Relaxed surfaces of Si3N4 (R-3)

Miller indices refer to the conventional cell with roughly a = 22.7 Å, c = 2.9 Å. A slab's termination, or an adsorbate's site, needn't be the most stable one. Unless it was free, the lattice is the bulk crystal's, which may come from another functional.

A (11-20) slab (32 N and 24 Si atoms), relaxed in r2SCAN:
56
Lattice="2.859 0 0 0.953 13.2331 0 0 0 28.9874" pbc="T T F"
N 1.143 8.115 7.108
N 2.402 5.534 7.293
Si 0.983 6.543 7.262
Si 1.362 9.509 8.028
N 2.815 10.571 7.994
N 2.226 2.344 8.286
Si 2.33 4.138 8.456
Si 0.767 1.578 9
N 1.543 13.029 8.953
Si 2.941 11.975 9.117
N 0.905 4.469 9.338
N 1.383 8.908 9.694
Si 2.805 9.362 10.505
N 2.925 11.122 10.649
N 0.84 2.117 10.684
Si 0.943 3.817 10.971
N 2.384 4.383 11.741
N 2.21 0.194 12.142
Si 0.788 1.136 12.097
N 2.701 8.625 12.066
Si 3.047 11.713 12.253
Si 1.258 8.146 12.894
Si 2.499 5.451 13.118
N 1.086 6.419 13.069
N 1.61 11.229 13.105
N 0.834 2.203 13.465
Si 2.267 2.703 14.302
N 2.443 4.421 14.5
N 1.369 8.812 14.488
Si 1.545 10.53 14.686
N 2.978 11.03 15.522
N 2.202 2.004 15.882
N 2.726 6.814 15.919
Si 1.313 7.782 15.869
Si 2.554 5.087 16.093
Si 0.765 1.52 16.735
N 1.602 13.039 16.845
N 1.111 4.608 16.922
Si 3.024 12.097 16.89
N 1.428 8.85 17.246
Si 2.869 9.417 18.016
N 0.887 2.111 18.338
N 2.972 11.117 18.304
Si 1.007 3.871 18.482
N 2.429 4.325 19.293
N 2.907 8.764 19.649
Si 0.871 1.258 19.871
N 2.269 0.204 20.034
Si 3.045 11.656 19.988
Si 1.482 9.096 20.531
N 1.586 10.889 20.702
N 0.997 2.662 20.993
Si 2.45 3.724 20.96
Si 2.829 6.69 21.726
N 1.41 7.699 21.694
N 2.669 5.118 21.879

A (11-20) slab with N2Si5 beyond the crystal's formula (30 N and 26 Si atoms, net moment 2 μB), relaxed in r2SCAN:
56
Lattice="2.859 0 0 0.953 13.2331 0 0 0 29.4377" pbc="T T F"
Si 1.294 9.955 7.179
Si 2.422 3.519 7.391
N 1.002 4.267 8.116
N 0.795 0.287 8.275
Si 2.24 1.283 8.407
N 1.25 8.672 8.411
Si 1.604 11.806 8.705
Si 2.669 8.145 9.242
N 2.531 6.399 9.383
Si 1.087 5.404 9.451
N 3.023 11.463 9.64
N 2.275 2.091 9.96
Si 0.85 2.671 10.734
N 2.777 8.838 10.845
N 1.025 4.403 10.884
Si 2.957 10.554 11.123
N 1.533 11.012 11.968
N 1.26 6.822 12.246
Si 2.7 7.792 12.238
N 0.777 2.003 12.32
Si 1.135 5.101 12.476
Si 2.2 1.529 13.15
N 2.558 4.655 13.346
Si 1.589 12.061 13.342
N 3.03 13.034 13.318
N 2.752 8.777 13.671
Si 1.327 9.29 14.502
N 2.3 2.224 14.727
N 1.512 11.009 14.711
Si 2.485 3.944 14.936
N 1.06 4.456 15.767
N 0.782 0.199 16.12
Si 2.223 1.172 16.096
N 1.254 8.578 16.092
Si 1.612 11.704 16.287
Si 2.677 8.132 16.962
N 3.035 11.23 17.118
Si 1.112 5.441 17.2
N 2.552 6.412 17.192
N 2.279 2.221 17.47
Si 0.855 2.679 18.315
N 1.035 4.395 18.593
N 2.787 8.83 18.553
Si 2.962 10.562 18.704
N 1.537 11.143 19.477
N 0.789 1.77 19.798
Si 2.725 7.829 19.987
N 1.281 6.834 20.055
Si 1.143 5.088 20.195
Si 2.208 1.427 20.732
N 2.562 4.561 21.026
Si 1.572 11.95 21.031
N 3.017 12.946 21.162
N 2.81 8.966 21.322
Si 1.39 9.714 22.046
Si 2.518 3.278 22.258
